Relaxed structures: Fm-3m SrCl2(111) on P63/mmc Al5C3N(0001)

4 cells of SrCl2(111) on 9 of Al5C3N(0001), with [1-10] along [11-20]; the film is strained by +1.2% and +1.2% in the plane and −1.3% along its normal. The learned potential PET-MAD placed the film on the substrate, for up to three pairs of terminations. DFT then relaxed up to 6 Å on each side of the interface, with the rest of the substrate held and the rest of the film rigid, and the same atoms of each slab alone.

The interface (90 Al, 54 C, 40 Cl, 18 N and 20 Sr atoms), relaxed in r2SCAN+rVV10:
222
Lattice="9.9668 0 0 -4.9834 8.6315 0 0 0 53.76" pbc="T T F"
N -1.659 2.874 7.183
N 1.663 2.874 7.183
N 4.986 2.874 7.183
N -3.32 5.751 7.183
N 0.002 5.751 7.183
N 3.325 5.751 7.183
N -4.981 8.628 7.183
N -1.659 8.628 7.183
N 1.663 8.628 7.183
Al 1.663 0.956 7.322
Al 4.985 0.956 7.322
Al 8.307 0.956 7.322
Al 0.002 3.833 7.322
Al 3.324 3.833 7.322
Al 6.646 3.833 7.322
Al -1.66 6.71 7.322
Al 1.663 6.71 7.322
Al 4.985 6.71 7.322
Al -1.66 2.873 9.214
Al 1.662 2.873 9.214
Al 4.985 2.873 9.214
Al -3.321 5.75 9.214
Al 0.001 5.75 9.214
Al 3.324 5.75 9.214
Al -4.982 8.628 9.214
Al -1.66 8.628 9.214
Al 1.663 8.628 9.214
C 1.663 0.955 9.534
C 4.985 0.955 9.534
C 8.308 0.955 9.534
C 0.002 3.833 9.534
C 3.324 3.833 9.534
C 6.647 3.833 9.534
C -1.659 6.71 9.534
C 1.663 6.71 9.534
C 4.986 6.71 9.534
Al 1.661 0.959 11.445
Al 4.984 0.959 11.445
Al 8.306 0.959 11.445
Al 0 3.836 11.445
Al 3.322 3.836 11.445
Al 6.645 3.836 11.445
Al -1.661 6.714 11.445
Al 1.661 6.714 11.445
Al 4.984 6.714 11.445
C 0 0 12.435
C 3.322 0 12.435
C 6.644 0 12.435
C -1.661 2.877 12.435
C 1.661 2.877 12.435
C 4.983 2.877 12.435
C -3.322 5.754 12.435
C 0 5.754 12.435
C 3.322 5.754 12.435
Al 0 1.918 13.427
Al 3.322 1.918 13.427
Al 6.645 1.918 13.427
Al -1.661 4.795 13.427
Al 1.661 4.795 13.427
Al 4.983 4.795 13.427
Al -3.322 7.672 13.427
Al 0 7.672 13.427
Al 3.322 7.672 13.427
C 0 1.918 15.343
C 3.322 1.918 15.343
C 6.645 1.918 15.343
C -1.661 4.795 15.343
C 1.661 4.795 15.343
C 4.983 4.795 15.343
C -3.322 7.672 15.343
C 0 7.672 15.343
C 3.322 7.672 15.343
Al 0 0 15.634
Al 3.322 0 15.634
Al 6.644 0 15.634
Al -1.661 2.877 15.634
Al 1.661 2.877 15.634
Al 4.983 2.877 15.634
Al -3.322 5.754 15.634
Al 0 5.754 15.634
Al 3.322 5.754 15.634
N 0 0 17.625
N 3.322 0 17.625
N 6.644 0 17.625
Al 0 1.918 17.625
Al 3.322 1.918 17.625
Al 6.645 1.918 17.625
N -1.661 2.877 17.625
N 1.661 2.877 17.625
N 4.983 2.877 17.625
Al -1.661 4.795 17.625
Al 1.661 4.795 17.625
Al 4.983 4.795 17.625
N -3.322 5.754 17.625
N 0 5.754 17.625
N 3.322 5.754 17.625
Al -3.322 7.672 17.625
Al 0 7.672 17.625
Al 3.322 7.672 17.625
Al 0 0 19.615
Al 3.322 0 19.615
Al 6.644 0 19.615
Al -1.661 2.877 19.615
Al 1.661 2.877 19.615
Al 4.983 2.877 19.615
Al -3.322 5.754 19.615
Al 0 5.754 19.615
Al 3.322 5.754 19.615
C 0 1.918 19.907
C 3.322 1.918 19.907
C 6.645 1.918 19.907
C -1.661 4.795 19.907
C 1.661 4.795 19.907
C 4.983 4.795 19.907
C -3.322 7.672 19.907
C 0 7.672 19.907
C 3.322 7.672 19.907
Al -0.01 1.913 21.827
Al 3.322 1.932 21.824
Al 6.654 1.913 21.827
Al -1.662 4.782 21.82
Al 1.673 4.788 21.824
Al 4.971 4.788 21.824
Al -3.334 7.679 21.82
Al 0.011 7.679 21.82
Al 3.322 7.684 21.827
C 3.322 0.012 22.789
C 6.654 0.006 22.831
C 9.956 0.006 22.83
C 1.666 2.881 22.823
C 4.977 2.881 22.823
C 8.305 2.866 22.83
C 0.009 5.749 22.789
C 3.322 5.748 22.823
C 6.634 5.749 22.789
Al -1.662 6.714 23.737
Al 1.667 0.98 23.811
Al 4.976 0.98 23.811
Al 0.02 3.832 23.812
Al 6.623 3.832 23.811
Al 1.675 6.698 23.812
Al 4.968 6.698 23.811
Al 8.305 0.959 23.852
Al 3.321 3.837 23.9
C -1.662 6.714 25.634
C 1.67 0.959 25.741
C 4.972 0.959 25.742
C 0.003 3.846 25.742
C 6.639 3.846 25.742
C 1.654 6.706 25.742
C 4.988 6.706 25.741
C 8.304 0.96 25.839
C 3.321 3.837 25.86
Al -3.302 5.767 25.896
Al -0.023 5.767 25.897
Al -1.662 8.607 25.896
Al -1.662 2.909 25.963
Al -4.958 8.617 25.962
Al 1.633 8.617 25.963
Al 1.643 2.868 26.124
Al 5 2.868 26.122
Al 3.322 5.775 26.123
Cl 0.969 2.473 28.715
Cl 5.688 2.472 28.717
Cl 3.327 6.559 28.716
Cl -1.654 6.712 28.98
Sr 8.311 0.957 29.591
Sr 3.329 0.955 29.748
Sr 0.834 5.275 29.748
Sr 5.823 5.274 29.748
Cl -1.654 3.741 30.622
Cl -4.228 8.197 30.621
Cl 0.918 8.197 30.622
Cl 3.328 3.834 30.743
Cl 3.329 0.923 32.668
Cl 8.312 0.957 32.651
Cl 0.808 5.29 32.668
Cl 5.85 5.29 32.668
Sr -1.655 3.834 33.636
Sr 3.329 3.834 33.636
Sr -4.146 8.15 33.636
Sr 0.837 8.15 33.636
Cl 0.837 2.396 34.612
Cl 5.821 2.396 34.612
Cl -1.654 6.711 34.612
Cl 3.329 6.711 34.612
Cl -1.655 3.834 36.628
Cl 3.329 3.834 36.628
Cl -4.146 8.15 36.628
Cl 0.837 8.15 36.628
Sr 0.837 2.396 37.604
Sr 5.821 2.396 37.604
Sr -1.654 6.711 37.604
Sr 3.329 6.711 37.604
Cl 3.329 0.957 38.58
Cl 8.312 0.957 38.58
Cl 0.837 5.273 38.58
Cl 5.821 5.273 38.58
Cl 0.837 2.396 40.595
Cl 5.82 2.396 40.595
Cl -1.655 6.711 40.595
Cl 3.329 6.711 40.595
Sr 3.329 0.957 41.571
Sr 8.312 0.957 41.571
Sr 0.837 5.273 41.571
Sr 5.821 5.273 41.571
Cl -1.655 3.834 42.538
Cl 3.328 3.834 42.538
Cl -4.147 8.15 42.538
Cl 0.836 8.15 42.538
Cl 3.323 0.954 44.544
Cl 8.306 0.954 44.544
Cl 0.831 5.27 44.544
Cl 5.815 5.27 44.544
Sr -1.663 3.828 45.509
Sr 3.321 3.828 45.509
Sr -4.154 8.143 45.509
Sr 0.829 8.143 45.509
Cl 0.834 2.395 46.574
Cl 5.817 2.395 46.574
Cl -1.658 6.711 46.574
Cl 3.325 6.711 46.574

The strained slab of Fm-3m SrCl2(111) alone (40 Cl and 20 Sr atoms), relaxed in r2SCAN+rVV10:
60
Lattice="9.9668 0 0 -4.9834 8.6315 0 0 0 32" pbc="T T F"
Cl 0.84 2.391 7.031
Cl 5.824 2.391 7.031
Cl -1.651 6.707 7.031
Cl 3.332 6.707 7.031
Sr 3.33 0.954 8.097
Sr 8.314 0.954 8.097
Sr 0.839 5.269 8.097
Sr 5.822 5.269 8.097
Cl -1.653 3.831 9.059
Cl 3.33 3.831 9.059
Cl -4.145 8.147 9.059
Cl 0.839 8.147 9.059
Cl 3.331 0.954 11.064
Cl 8.314 0.954 11.064
Cl 0.839 5.27 11.064
Cl 5.822 5.27 11.064
Sr -1.652 3.832 12.031
Sr 3.331 3.832 12.031
Sr -4.144 8.148 12.031
Sr 0.839 8.148 12.031
Cl 0.84 2.393 13.007
Cl 5.823 2.393 13.007
Cl -1.652 6.709 13.007
Cl 3.331 6.709 13.007
Cl -1.652 3.832 15.022
Cl 3.331 3.832 15.022
Cl -4.144 8.148 15.022
Cl 0.839 8.148 15.022
Sr 0.84 2.393 15.998
Sr 5.823 2.393 15.998
Sr -1.652 6.709 15.998
Sr 3.331 6.709 15.998
Cl 3.331 0.955 16.974
Cl 8.315 0.955 16.974
Cl 0.839 5.271 16.974
Cl 5.823 5.271 16.974
Cl 0.839 2.393 18.989
Cl 5.823 2.393 18.989
Cl -1.652 6.709 18.989
Cl 3.331 6.709 18.989
Sr 3.331 0.955 19.965
Sr 8.315 0.955 19.965
Sr 0.839 5.271 19.965
Sr 5.823 5.271 19.965
Cl -1.653 3.832 20.933
Cl 3.33 3.832 20.933
Cl -4.145 8.148 20.933
Cl 0.839 8.148 20.933
Cl 3.325 0.952 22.938
Cl 8.309 0.952 22.938
Cl 0.834 5.268 22.938
Cl 5.817 5.268 22.938
Sr -1.66 3.825 23.904
Sr 3.323 3.825 23.904
Sr -4.152 8.141 23.904
Sr 0.831 8.141 23.904
Cl 0.836 2.393 24.969
Cl 5.819 2.393 24.969
Cl -1.656 6.709 24.969
Cl 3.328 6.709 24.969

The interface (90 Al, 54 C, 40 Cl, 18 N and 20 Sr atoms), relaxed in r2SCAN+rVV10:
222
Lattice="9.9668 0 0 -4.9834 8.6315 0 0 0 53.76" pbc="T T F"
Al 1.661 2.876 7.083
Al 4.983 2.876 7.083
Al 8.305 2.876 7.083
Al -0.001 5.753 7.083
Al 3.322 5.753 7.083
Al 6.644 5.753 7.083
Al -1.662 8.63 7.083
Al 1.661 8.63 7.083
Al 4.983 8.63 7.083
C 0 1.917 7.327
C 3.322 1.917 7.327
C 6.644 1.917 7.327
C -1.662 4.794 7.327
C 1.661 4.794 7.327
C 4.983 4.794 7.327
C -3.323 7.671 7.327
C 0 7.671 7.327
C 3.322 7.671 7.327
Al 0.004 1.916 9.268
Al 3.326 1.916 9.268
Al 6.648 1.916 9.268
Al -1.658 4.793 9.268
Al 1.665 4.793 9.268
Al 4.987 4.793 9.268
Al -3.319 7.67 9.268
Al 0.004 7.67 9.268
Al 3.326 7.67 9.268
C -1.66 2.875 10.275
C 1.662 2.875 10.275
C 4.984 2.875 10.275
C -3.321 5.753 10.275
C 0.001 5.753 10.275
C 3.323 5.753 10.275
C -4.983 8.63 10.275
C -1.66 8.63 10.275
C 1.662 8.63 10.275
Al 1.661 0.958 11.26
Al 4.984 0.958 11.26
Al 8.306 0.958 11.26
Al 0 3.835 11.26
Al 3.323 3.835 11.26
Al 6.645 3.835 11.26
Al -1.661 6.712 11.26
Al 1.662 6.712 11.26
Al 4.984 6.712 11.26
C 1.661 0.959 13.173
C 4.983 0.959 13.173
C 8.306 0.959 13.173
C 0 3.836 13.173
C 3.322 3.836 13.173
C 6.645 3.836 13.173
C -1.661 6.713 13.173
C 1.661 6.713 13.173
C 4.983 6.713 13.173
Al 0 0 13.465
Al 3.322 0 13.465
Al 6.644 0 13.465
Al -1.661 2.877 13.465
Al 1.661 2.877 13.465
Al 4.983 2.877 13.465
Al -3.322 5.754 13.465
Al 0 5.754 13.465
Al 3.322 5.754 13.465
N 0 0 15.456
N 3.322 0 15.456
N 6.644 0 15.456
Al 1.661 0.959 15.456
Al 4.983 0.959 15.456
Al 8.306 0.959 15.456
N -1.661 2.877 15.456
N 1.661 2.877 15.456
N 4.983 2.877 15.456
Al 0 3.836 15.456
Al 3.322 3.836 15.456
Al 6.645 3.836 15.456
N -3.322 5.754 15.456
N 0 5.754 15.456
N 3.322 5.754 15.456
Al -1.661 6.713 15.456
Al 1.661 6.713 15.456
Al 4.983 6.713 15.456
Al 0 0 17.446
Al 3.322 0 17.446
Al 6.644 0 17.446
Al -1.661 2.877 17.446
Al 1.661 2.877 17.446
Al 4.983 2.877 17.446
Al -3.322 5.754 17.446
Al 0 5.754 17.446
Al 3.322 5.754 17.446
C 1.661 0.959 17.738
C 4.983 0.959 17.738
C 8.306 0.959 17.738
C 0 3.836 17.738
C 3.322 3.836 17.738
C 6.645 3.836 17.738
C -1.661 6.713 17.738
C 1.661 6.713 17.738
C 4.983 6.713 17.738
Al 1.661 0.959 19.654
Al 4.983 0.959 19.654
Al 8.306 0.959 19.654
Al 0 3.836 19.654
Al 3.322 3.836 19.654
Al 6.645 3.836 19.654
Al -1.661 6.713 19.654
Al 1.661 6.713 19.654
Al 4.983 6.713 19.654
C 0 0 20.645
C 3.322 0 20.645
C 6.644 0 20.645
C -1.661 2.877 20.645
C 1.661 2.877 20.645
C 4.983 2.877 20.645
C -3.322 5.754 20.645
C 0 5.754 20.645
C 3.322 5.754 20.645
Al 0 1.919 21.621
Al 3.327 1.907 21.646
Al 6.64 1.907 21.647
Al -1.653 4.805 21.648
Al 1.654 4.806 21.647
Al 4.983 4.796 21.65
Al -3.31 7.674 21.646
Al 0 7.672 21.627
Al 3.31 7.674 21.646
C 0 1.919 23.522
C 0.001 7.673 23.516
C 3.328 1.91 23.563
C 6.64 1.91 23.564
C -1.655 4.805 23.565
C 1.656 4.805 23.564
C 4.984 4.796 23.577
C -3.311 7.673 23.562
C 3.312 7.673 23.563
Al -1.663 2.88 23.841
Al 1.664 2.88 23.839
Al 4.983 8.629 23.838
Al 4.984 2.873 23.876
Al -3.317 5.757 23.876
Al 0.001 5.798 23.903
Al 3.318 5.758 23.877
Al -1.624 8.611 23.899
Al 1.625 8.611 23.901
Al 0.001 1.917 25.668
Al 3.304 1.921 25.743
Al 6.663 1.922 25.747
Al -3.334 7.688 25.742
Al 3.335 7.687 25.746
N 0.001 0.02 25.841
N -1.643 2.867 25.847
N 1.644 2.867 25.844
Al -1.655 4.779 25.751
Al 1.656 4.779 25.75
Al 4.984 4.796 25.777
N 3.312 0.006 25.914
N 6.654 0.006 25.917
N 4.983 2.869 25.933
N 0 5.746 25.92
N -3.315 5.761 25.931
N 3.316 5.76 25.93
Al -0.001 7.675 26.072
Cl -0.019 7.707 28.588
Cl 2.462 3.417 28.923
Cl 7.444 3.414 28.916
Cl 4.95 7.72 28.93
Sr -0.031 1.972 29.816
Sr 4.955 2.018 29.786
Sr -2.561 6.261 29.791
Sr 2.501 6.263 29.796
Cl 2.536 0.492 30.73
Cl 7.373 0.496 30.736
Cl -0.032 4.924 30.742
Cl 4.955 4.845 30.771
Cl -0.029 1.969 32.724
Cl 4.952 1.98 32.757
Cl -2.531 6.284 32.758
Cl 2.47 6.283 32.759
Sr 2.461 0.532 33.72
Sr 7.445 0.532 33.72
Sr -0.03 4.848 33.72
Sr 4.953 4.848 33.72
Cl 2.461 3.41 34.696
Cl 7.445 3.41 34.696
Cl -0.03 7.725 34.696
Cl 4.953 7.725 34.696
Cl 2.461 0.532 36.711
Cl 7.445 0.532 36.711
Cl -0.03 4.848 36.711
Cl 4.953 4.848 36.711
Sr 2.461 3.41 37.687
Sr 7.445 3.41 37.687
Sr -0.03 7.725 37.687
Sr 4.953 7.725 37.687
Cl -0.03 1.971 38.663
Cl 4.953 1.971 38.663
Cl -2.522 6.287 38.663
Cl 2.461 6.287 38.663
Cl 2.461 3.41 40.678
Cl 7.445 3.41 40.678
Cl -0.03 7.725 40.678
Cl 4.953 7.725 40.678
Sr -0.03 1.971 41.654
Sr 4.953 1.971 41.654
Sr -2.522 6.287 41.654
Sr 2.461 6.287 41.654
Cl 2.46 0.532 42.622
Cl 7.444 0.532 42.622
Cl -0.031 4.848 42.622
Cl 4.952 4.848 42.622
Cl -0.036 1.968 44.627
Cl 4.947 1.968 44.627
Cl -2.528 6.284 44.627
Cl 2.455 6.284 44.627
Sr 2.453 0.526 45.593
Sr 7.437 0.526 45.593
Sr -0.038 4.841 45.593
Sr 4.945 4.841 45.593
Cl 2.458 3.409 46.658
Cl 7.441 3.409 46.658
Cl -0.034 7.725 46.658
Cl 4.949 7.725 46.658
